Relaxed structures: Pnma Ca2GeO4(100) on P63/mmc BN(0001)

2 cells of Ca2GeO4(100) on 12 of BN(0001), with [001] along [11-20]; the film is strained by −4.0% and −4.4% in the plane and +4.6% along its normal. The learned potential PET-MAD placed the film on the substrate, for up to three pairs of terminations. DFT then relaxed up to 6 Å on each side of the interface, with the rest of the substrate held and the rest of the film rigid, and the same atoms of each slab alone.

The interface (72 B, 32 Ca, 16 Ge, 72 N and 64 O atoms), relaxed in r2SCAN+rVV10:
256
Lattice="-5.0046 0 0 0 -13.0023 0 0 0 56" pbc="T T F"
N -3.737 -12.28 7.131
N -1.235 -12.28 7.131
B -4.988 -11.557 7.132
B -2.486 -11.557 7.132
N -4.988 -10.113 7.131
N -2.486 -10.113 7.131
B -3.737 -9.39 7.132
B -1.234 -9.39 7.132
N -3.737 -7.946 7.131
N -1.235 -7.946 7.131
B -4.988 -7.223 7.132
B -2.486 -7.223 7.132
N -4.988 -5.779 7.131
N -2.486 -5.779 7.131
B -3.737 -5.056 7.132
B -1.234 -5.056 7.132
N -3.737 -3.611 7.131
N -1.235 -3.611 7.131
B -4.988 -2.889 7.132
B -2.486 -2.889 7.132
N -4.988 -1.444 7.131
N -2.486 -1.444 7.131
B -3.737 -0.722 7.132
B -1.234 -0.722 7.132
B -3.763 -12.289 10.455
B -1.261 -12.289 10.455
N -2.512 -11.567 10.454
N -0.01 -11.567 10.454
B -2.512 -10.122 10.455
B -0.01 -10.122 10.455
N -3.763 -9.4 10.454
N -1.261 -9.4 10.454
B -3.763 -7.955 10.455
B -1.261 -7.955 10.455
N -2.512 -7.233 10.454
N -0.01 -7.233 10.454
B -2.512 -5.788 10.455
B -0.01 -5.788 10.455
N -3.763 -5.066 10.454
N -1.261 -5.066 10.454
B -3.763 -3.621 10.455
B -1.261 -3.621 10.455
N -2.512 -2.898 10.454
N -0.01 -2.898 10.454
B -2.512 -1.454 10.455
B -0.01 -1.454 10.455
N -3.763 -0.732 10.454
N -1.261 -0.732 10.454
N -3.753 -12.28 13.823
N -1.251 -12.28 13.823
B -2.502 -11.558 13.823
B 0 -11.558 13.823
N -2.502 -10.113 13.823
N 0 -10.113 13.823
B -3.753 -9.39 13.823
B -1.251 -9.39 13.823
N -3.753 -7.946 13.823
N -1.251 -7.946 13.823
B -2.502 -7.223 13.823
B 0 -7.223 13.823
N -2.502 -5.779 13.823
N 0 -5.779 13.823
B -3.753 -5.056 13.823
B -1.251 -5.056 13.823
N -3.753 -3.612 13.823
N -1.251 -3.612 13.823
B -2.502 -2.889 13.823
B 0 -2.889 13.823
N -2.502 -1.445 13.823
N 0 -1.445 13.823
B -3.753 -0.722 13.823
B -1.251 -0.722 13.823
B -3.753 -12.28 17.059
B -1.251 -12.28 17.059
N -2.502 -11.558 17.059
N 0 -11.558 17.059
B -2.502 -10.113 17.059
B 0 -10.113 17.059
N -3.753 -9.39 17.059
N -1.251 -9.39 17.059
B -3.753 -7.946 17.059
B -1.251 -7.946 17.059
N -2.502 -7.223 17.059
N 0 -7.223 17.059
B -2.502 -5.779 17.059
B 0 -5.779 17.059
N -3.753 -5.056 17.059
N -1.251 -5.056 17.059
B -3.753 -3.612 17.059
B -1.251 -3.612 17.059
N -2.502 -2.889 17.059
N 0 -2.889 17.059
B -2.502 -1.445 17.059
B 0 -1.445 17.059
N -3.753 -0.722 17.059
N -1.251 -0.722 17.059
N -3.759 -12.296 20.388
N -1.256 -12.296 20.386
B -2.507 -11.574 20.389
B -0.005 -11.574 20.389
N -2.508 -10.129 20.389
N -0.005 -10.129 20.388
B -3.759 -9.407 20.388
B -1.256 -9.407 20.389
N -3.758 -7.962 20.393
N -1.256 -7.962 20.389
B -2.507 -7.239 20.391
B -0.005 -7.239 20.391
N -2.507 -5.795 20.393
N -0.005 -5.795 20.393
B -3.759 -5.073 20.395
B -1.256 -5.073 20.396
N -3.758 -3.628 20.398
N -1.256 -3.628 20.396
B -2.507 -2.906 20.394
B -0.005 -2.906 20.395
N -2.508 -1.461 20.393
N -0.005 -1.461 20.393
B -3.758 -0.738 20.39
B -1.256 -0.738 20.391
B -3.776 -7.99 23.635
B -0.035 -1.49 23.65
N -1.28 -0.772 23.639
B -3.781 -12.323 23.729
B -1.277 -12.327 23.719
N -2.529 -11.608 23.732
N -0.026 -11.61 23.7
B -2.523 -10.17 23.74
B -0.032 -10.173 23.738
N -3.78 -9.437 23.748
N -1.278 -9.439 23.707
B -1.277 -7.997 23.684
N -2.529 -7.273 23.692
N -0.023 -7.277 23.668
B -2.526 -5.823 23.743
B -0.029 -5.826 23.742
N -3.781 -5.108 23.741
N -1.277 -5.106 23.74
B -3.781 -3.671 23.741
N -0.025 -2.934 23.726
B -2.523 -1.493 23.689
N -3.781 -0.776 23.718
B -1.275 -3.67 23.782
N -2.531 -2.938 23.779
Ca -4.253 -8.471 26.381
Ca -4.207 -1.986 26.369
O -0.333 -10.277 26.785
O -0.352 -6.681 26.803
O -0.342 -3.757 26.808
O -0.333 -0.205 26.792
Ge -4.639 -11.74 27.481
O -2.92 -11.74 27.542
Ge -4.648 -5.223 27.497
O -2.928 -5.227 27.552
O -3.245 -8.482 28.26
O -3.242 -1.981 28.268
Ca -1.778 -10.146 28.699
Ca -1.782 -6.818 28.711
Ca -1.777 -3.639 28.714
Ca -1.771 -0.324 28.705
O -0.259 -11.733 29.174
O -0.265 -5.23 29.19
Ge -3.935 -8.486 29.911
O -0.651 -8.486 29.876
Ge -3.933 -1.98 29.917
O -0.649 -1.979 29.887
O -3.154 -9.873 30.65
O -3.158 -7.099 30.655
O -3.156 -3.368 30.658
O -3.153 -0.592 30.655
Ca -4.285 -11.734 31.309
Ca -4.283 -5.233 31.313
Ca -1.764 -8.483 32.016
Ca -1.764 -1.982 32.016
O -0.647 -10.345 32.717
O -0.65 -6.62 32.719
O -0.647 -3.844 32.717
O -0.65 -0.119 32.719
O -3.134 -11.732 33.462
Ge -1.413 -11.732 33.489
O -3.134 -5.231 33.462
Ge -1.413 -5.231 33.489
O -2.743 -8.484 34.123
O -2.743 -1.983 34.123
Ca -4.262 -10.107 34.639
Ca -4.26 -6.857 34.64
Ca -4.262 -3.606 34.639
Ca -4.26 -0.356 34.64
O -0.774 -11.733 35.153
O -0.774 -5.232 35.153
Ge -2.102 -8.484 35.787
O -0.382 -8.483 35.818
Ge -2.102 -1.982 35.787
O -0.382 -1.982 35.818
O -2.867 -9.87 36.56
O -2.867 -7.096 36.558
O -2.867 -3.369 36.56
O -2.867 -0.595 36.558
Ca -1.75 -11.733 37.26
Ca -1.75 -5.232 37.26
Ca -4.253 -8.484 37.954
Ca -4.253 -1.982 37.954
O -0.366 -10.346 38.657
O -0.363 -6.62 38.654
O -0.366 -3.845 38.657
O -0.363 -0.119 38.654
Ge -4.604 -11.734 39.427
O -2.883 -11.734 39.397
Ge -4.604 -5.232 39.427
O -2.883 -5.233 39.397
O -3.274 -8.484 40.061
O -3.274 -1.982 40.061
Ca -1.756 -10.109 40.577
Ca -1.756 -6.859 40.573
Ca -1.756 -3.608 40.577
Ca -1.756 -0.358 40.573
O -0.238 -11.735 41.091
O -0.238 -5.234 41.091
Ge -3.915 -8.482 41.725
Ge -3.915 -1.981 41.725
O -0.631 -8.482 41.753
O -0.631 -1.981 41.753
O -3.151 -9.871 42.495
O -3.15 -7.095 42.496
O -3.151 -3.37 42.495
O -3.15 -0.594 42.496
Ca -4.267 -11.734 43.198
Ca -4.267 -5.233 43.198
Ca -1.786 -8.484 43.907
Ca -1.786 -1.983 43.907
O -0.652 -10.348 44.56
O -0.653 -6.62 44.561
O -0.652 -3.847 44.56
O -0.653 -0.119 44.561
O -3.151 -11.733 45.327
Ge -1.431 -11.734 45.299
O -3.151 -5.232 45.327
Ge -1.431 -5.232 45.299
O -2.761 -8.485 46.04
O -2.761 -1.984 46.04
Ca -4.276 -10.072 46.505
Ca -4.276 -6.896 46.503
Ca -4.276 -3.571 46.505
Ca -4.276 -0.395 46.503
O -0.739 -11.734 46.95
O -0.739 -5.233 46.95
Ge -2.141 -8.483 47.735
O -0.423 -8.484 47.659
Ge -2.141 -1.982 47.735
O -0.423 -1.983 47.659
O -2.829 -9.963 48.414
O -2.83 -7.003 48.409
O -2.829 -3.461 48.414
O -2.83 -0.501 48.409
Ca -1.698 -11.733 48.848
Ca -1.698 -5.232 48.848

The strained slab of Pnma Ca2GeO4(100) alone (32 Ca, 16 Ge and 64 O atoms), relaxed in r2SCAN+rVV10:
112
Lattice="-5.0046 0 0 0 -13.0023 0 0 0 35.84" pbc="T T F"
Ca -4.221 -8.491 6.685
Ca -4.221 -1.99 6.685
O -0.323 -10.268 7.116
O -0.323 -6.714 7.115
O -0.323 -3.767 7.116
O -0.323 -0.213 7.115
Ge -4.638 -11.742 7.802
Ge -4.638 -5.241 7.801
O -2.92 -11.742 7.878
O -2.919 -5.241 7.878
O -3.242 -8.491 8.569
O -3.242 -1.99 8.569
Ca -1.771 -10.152 9.024
Ca -1.771 -6.83 9.024
Ca -1.771 -3.651 9.024
Ca -1.771 -0.329 9.024
O -0.26 -11.742 9.493
O -0.26 -5.241 9.493
Ge -3.931 -8.491 10.223
O -0.647 -8.491 10.195
Ge -3.931 -1.99 10.223
O -0.646 -1.99 10.195
O -3.152 -9.878 10.962
O -3.152 -7.104 10.963
O -3.152 -3.377 10.962
O -3.152 -0.603 10.962
Ca -4.281 -11.742 11.624
Ca -4.281 -5.241 11.624
Ca -1.762 -8.491 12.328
Ca -1.762 -1.99 12.328
O -0.645 -10.353 13.029
O -0.648 -6.628 13.031
O -0.645 -3.852 13.029
O -0.648 -0.127 13.031
O -3.132 -11.74 13.775
Ge -1.411 -11.74 13.801
O -3.132 -5.239 13.775
Ge -1.411 -5.239 13.801
O -2.741 -8.492 14.436
O -2.741 -1.99 14.436
Ca -4.26 -10.115 14.952
Ca -4.258 -6.864 14.953
Ca -4.26 -3.614 14.952
Ca -4.258 -0.363 14.953
O -0.772 -11.741 15.466
O -0.772 -5.24 15.466
Ge -2.1 -8.491 16.099
O -0.38 -8.491 16.13
Ge -2.1 -1.99 16.099
O -0.38 -1.99 16.13
O -2.865 -9.878 16.872
O -2.865 -7.104 16.871
O -2.865 -3.377 16.872
O -2.865 -0.603 16.871
Ca -1.748 -11.741 17.573
Ca -1.748 -5.24 17.573
Ca -4.251 -8.491 18.266
Ca -4.251 -1.99 18.266
O -0.364 -10.354 18.969
O -0.36 -6.628 18.967
O -0.364 -3.853 18.969
O -0.36 -0.127 18.967
Ge -4.602 -11.742 19.739
O -2.881 -11.742 19.709
Ge -4.602 -5.24 19.739
O -2.881 -5.24 19.709
O -3.272 -8.491 20.374
O -3.272 -1.99 20.374
Ca -1.753 -10.117 20.889
Ca -1.754 -6.867 20.886
Ca -1.753 -3.616 20.889
Ca -1.754 -0.366 20.886
O -0.236 -11.743 21.404
O -0.236 -5.242 21.404
Ge -3.913 -8.49 22.038
Ge -3.913 -1.989 22.038
O -0.629 -8.49 22.066
O -0.629 -1.989 22.066
O -3.149 -9.879 22.808
O -3.147 -7.103 22.809
O -3.149 -3.378 22.808
O -3.147 -0.602 22.809
Ca -4.265 -11.742 23.51
Ca -4.265 -5.241 23.51
Ca -1.784 -8.492 24.22
Ca -1.784 -1.99 24.22
O -0.65 -10.356 24.872
O -0.651 -6.628 24.873
O -0.65 -3.854 24.872
O -0.651 -0.126 24.873
O -3.148 -11.741 25.639
Ge -1.429 -11.742 25.611
O -3.148 -5.24 25.639
Ge -1.429 -5.24 25.611
O -2.759 -8.493 26.353
O -2.759 -1.992 26.353
Ca -4.274 -10.08 26.818
Ca -4.274 -6.904 26.816
Ca -4.274 -3.579 26.818
Ca -4.274 -0.403 26.816
O -0.737 -11.742 27.263
O -0.737 -5.241 27.263
Ge -2.139 -8.491 28.048
O -0.421 -8.492 27.972
Ge -2.139 -1.99 28.048
O -0.421 -1.991 27.972
O -2.827 -9.97 28.726
O -2.828 -7.01 28.721
O -2.827 -3.469 28.726
O -2.828 -0.509 28.721
Ca -1.696 -11.741 29.161
Ca -1.696 -5.24 29.161
